Relaxed structures: Pnma SrRuO3(010) on Pm-3m Pd3Sn(100)

1 cell of SrRuO3(010) on 2 of Pd3Sn(100), with [001] along [011]; the film is strained by +2.1% and +1.4% in the plane and −1.9% along its normal. The learned potential PET-MAD placed the film on the substrate, for up to three pairs of terminations. DFT then relaxed up to 6 Å on each side of the interface, with the rest of the substrate held and the rest of the film rigid, and the same atoms of each slab alone.

The interface (18 O, 18 Pd, 6 Ru, 6 Sn and 6 Sr atoms), relaxed in r2SCAN+rVV10:
54
Lattice="3.9931 3.9931 0 -3.9931 3.9931 0 0 0 35.84" pbc="T T F"
Sn -0.001 0.001 7.122
Pd -1.996 1.998 7.09
Pd 1.997 1.998 7.09
Sn -0.001 3.994 7.122
Pd -0.001 1.998 9.051
Pd -1.996 3.995 9.052
Pd 1.997 3.995 9.052
Pd -0.001 5.991 9.051
Pd 1.994 1.996 11.04
Pd 1.994 5.99 11.04
Sn -0.001 3.992 11.075
Sn 3.992 3.992 11.075
Pd -0.001 1.993 13.025
Pd -1.996 3.99 13.025
Pd 1.997 3.989 13.019
Pd 0 5.986 13.02
Pd -1.997 5.983 14.968
Pd 1.998 5.984 14.968
Sn 0.027 4.009 15.089
Sn -0.022 7.954 15.09
Pd -0.023 1.969 16.912
Pd -1.974 4.011 16.91
Pd 1.986 3.959 16.982
Pd 0.028 5.995 16.982
O 0.067 1.807 19.038
O -1.83 3.901 19.035
Ru -1.944 5.933 19.046
Ru 2.03 5.913 19.046
O 1.964 3.906 19.338
O 0.062 5.998 19.336
Sr 0.008 3.954 20.984
Sr 0.012 7.952 20.986
O -1.672 2.078 21.066
O -2.103 5.637 21.066
O 1.867 3.883 22.761
O 0.082 6.091 22.761
Ru -1.91 5.884 22.978
Ru 2.074 5.875 22.979
O 0.082 1.688 23.219
O -1.717 3.883 23.22
Sr 0.156 3.783 24.922
O 1.841 5.675 24.922
O -1.711 6.117 24.922
Sr 0.182 7.802 24.922
O 0.081 1.655 26.625
O -1.684 3.884 26.625
Ru -1.917 5.881 26.846
Ru 2.076 5.881 26.846
O 1.844 3.886 27.067
O 0.079 6.114 27.067
O -1.681 2.094 28.771
Sr 0.004 3.987 28.771
O -2.123 5.646 28.771
Sr -0.022 7.954 28.771

The strained slab of Pnma SrRuO3(010) alone (18 O, 6 Ru and 6 Sr atoms), relaxed in r2SCAN+rVV10:
30
Lattice="3.9931 3.9931 0 -3.9931 3.9931 0 0 0 23.04" pbc="T T F"
O 0.083 1.805 6.614
O -1.836 3.881 6.613
Ru -1.913 1.956 6.873
Ru -1.986 5.876 6.873
O 1.978 3.892 7.038
O 0.072 5.979 7.037
Sr 0.031 3.982 8.636
Sr -0.018 7.925 8.636
O -1.572 2.107 8.755
O -2.135 5.533 8.755
O 1.886 3.877 10.416
O 0.085 6.069 10.416
Ru -1.908 5.887 10.673
Ru 2.069 5.871 10.673
O 0.084 1.699 10.921
O -1.73 3.878 10.922
Sr 0.157 3.779 12.592
O 1.843 5.672 12.592
O -1.709 6.113 12.592
Sr 0.184 7.798 12.592
O 0.082 1.652 14.296
O -1.682 3.881 14.296
Ru -1.915 5.878 14.517
Ru 2.078 5.878 14.517
O 1.845 3.882 14.738
O 0.081 6.111 14.738
O -1.68 2.091 16.441
Sr 0.006 3.984 16.441
O -2.121 5.643 16.441
Sr -0.021 7.95 16.441

The interface (18 O, 18 Pd, 6 Ru, 6 Sn and 6 Sr atoms), relaxed in r2SCAN+rVV10:
54
Lattice="3.9931 3.9931 0 -3.9931 3.9931 0 0 0 35.84" pbc="T T F"
Pd 0 1.994 7.083
Pd -1.997 3.993 7.084
Pd 1.995 3.993 7.084
Pd 0 5.987 7.083
Sn -0.001 3.993 8.929
Sn 3.992 3.993 8.929
Pd -1.996 1.996 9.005
Pd 1.997 1.997 9.005
Pd 0 1.997 10.963
Pd -1.998 3.993 10.963
Pd 1.995 3.993 10.963
Pd 0 5.99 10.963
Sn -0.012 4.004 12.876
Sn 0 7.984 12.91
Pd -1.981 1.994 12.964
Pd 1.973 2.008 12.976
Pd -2.009 3.997 14.927
Pd 1.986 4.011 14.931
Pd 0.001 5.987 14.901
Pd -0.014 2.018 14.96
Sn 0.016 3.979 16.808
Sn 3.954 4.021 16.814
Pd -1.9 6.001 16.927
Pd 1.941 6.039 17.016
O 0.048 3.891 18.87
O -2.166 5.723 19.015
Ru -0.181 1.818 19.129
Ru -0.201 5.971 19.144
O 1.825 6.067 19.226
O 3.697 3.892 19.671
Sr -2.196 3.936 21.044
Sr 1.71 3.976 21.044
O 0.035 2.203 21.065
O -0.307 5.519 21.064
O 3.624 3.884 22.775
O 1.823 6.072 22.768
Ru -0.179 1.873 22.984
Ru -0.163 5.897 22.991
O -2.17 5.691 23.195
O 0.006 3.886 23.26
O -0.409 1.689 24.924
Sr -2.068 3.815 24.924
Sr 1.899 3.789 24.924
O 0.032 6.123 24.924
O 0.059 3.89 26.627
O -2.17 5.655 26.627
Ru -0.174 1.895 26.848
Ru -0.174 5.888 26.848
O 3.586 3.892 27.069
O 1.822 6.121 27.069
O 0.061 2.101 28.772
Sr -2.273 3.967 28.772
Sr 1.747 3.994 28.772
O -0.38 5.653 28.772

The interface (18 O, 18 Pd, 6 Ru, 6 Sn and 6 Sr atoms), relaxed in r2SCAN+rVV10:
54
Lattice="3.9931 3.9931 0 -3.9931 3.9931 0 0 0 35.84" pbc="T T F"
Sn -0.001 0.001 6.808
Pd -1.996 1.998 6.776
Pd 1.997 1.998 6.776
Sn -0.001 3.994 6.808
Pd -0.001 1.998 8.737
Pd -1.996 3.995 8.738
Pd 1.997 3.995 8.738
Pd -0.001 5.991 8.737
Pd 1.994 1.996 10.726
Pd 1.994 5.99 10.726
Sn -0.001 3.992 10.761
Sn 3.992 3.992 10.761
Pd -0.004 2.002 12.704
Pd -2.002 3.995 12.701
Pd 2.002 3.995 12.7
Pd -0.004 5.985 12.699
Pd -2 2.002 14.665
Pd 1.994 1.996 14.665
Sn -3.986 3.986 14.734
Sn 0.015 3.997 14.735
Pd 0.002 1.997 16.618
Pd -1.986 3.993 16.609
Pd 2.007 4 16.605
Pd -0.007 5.99 16.623
Sr -3.755 3.919 19.301
Sr 0.266 3.946 19.3
O 2.209 5.641 19.254
O -1.443 5.984 19.252
O 0.353 2.072 20.968
O -1.871 3.842 20.965
Ru -1.647 1.84 21.133
Ru -1.638 5.842 21.133
O 2.574 3.842 21.371
O 0.353 5.613 21.369
O -1.474 2.069 23.129
Sr -3.557 3.744 23.123
Sr 0.451 3.759 23.123
O -1.866 5.668 23.128
O 2.575 3.849 24.837
O 0.346 5.613 24.837
Ru -1.651 1.853 25.058
Ru -1.651 5.846 25.058
O 0.345 2.086 25.279
O -1.884 3.85 25.279
Sr 0.243 3.925 26.982
Sr -3.723 3.952 26.982
O 2.136 5.611 26.982
O -1.416 6.052 26.982
O 0.345 2.086 28.685
O -1.884 3.85 28.685
Ru -1.651 1.853 28.906
Ru -1.651 5.846 28.906
O 2.575 3.849 29.127
O 0.346 5.613 29.127

The strained slab of Pnma SrRuO3(010) alone (18 O, 6 Ru and 6 Sr atoms), relaxed in r2SCAN+rVV10:
30
Lattice="3.9931 3.9931 0 -3.9931 3.9931 0 0 0 23.04" pbc="T T F"
O 2.208 5.657 6.521
O -1.461 5.981 6.521
Sr -3.788 3.89 6.758
Sr 0.305 3.99 6.759
O 0.346 2.069 8.284
O -1.867 3.85 8.283
Ru -1.648 1.86 8.465
Ru -1.658 5.844 8.465
O 2.566 3.85 8.678
O 0.344 5.622 8.678
O -1.478 2.07 10.443
O -1.867 5.673 10.443
Sr -3.564 3.746 10.466
Sr 0.45 3.766 10.466
O 2.574 3.85 12.151
O 0.345 5.615 12.151
Ru -1.652 1.855 12.372
Ru -1.652 5.848 12.372
O 0.343 2.087 12.592
O -1.885 3.852 12.592
Sr 0.242 3.927 14.296
Sr -3.725 3.954 14.296
O 2.135 5.612 14.296
O -1.417 6.054 14.296
O 0.343 2.087 15.999
O -1.885 3.852 15.999
Ru -1.652 1.855 16.22
Ru -1.652 5.848 16.22
O 2.574 3.85 16.441
O 0.345 5.615 16.441
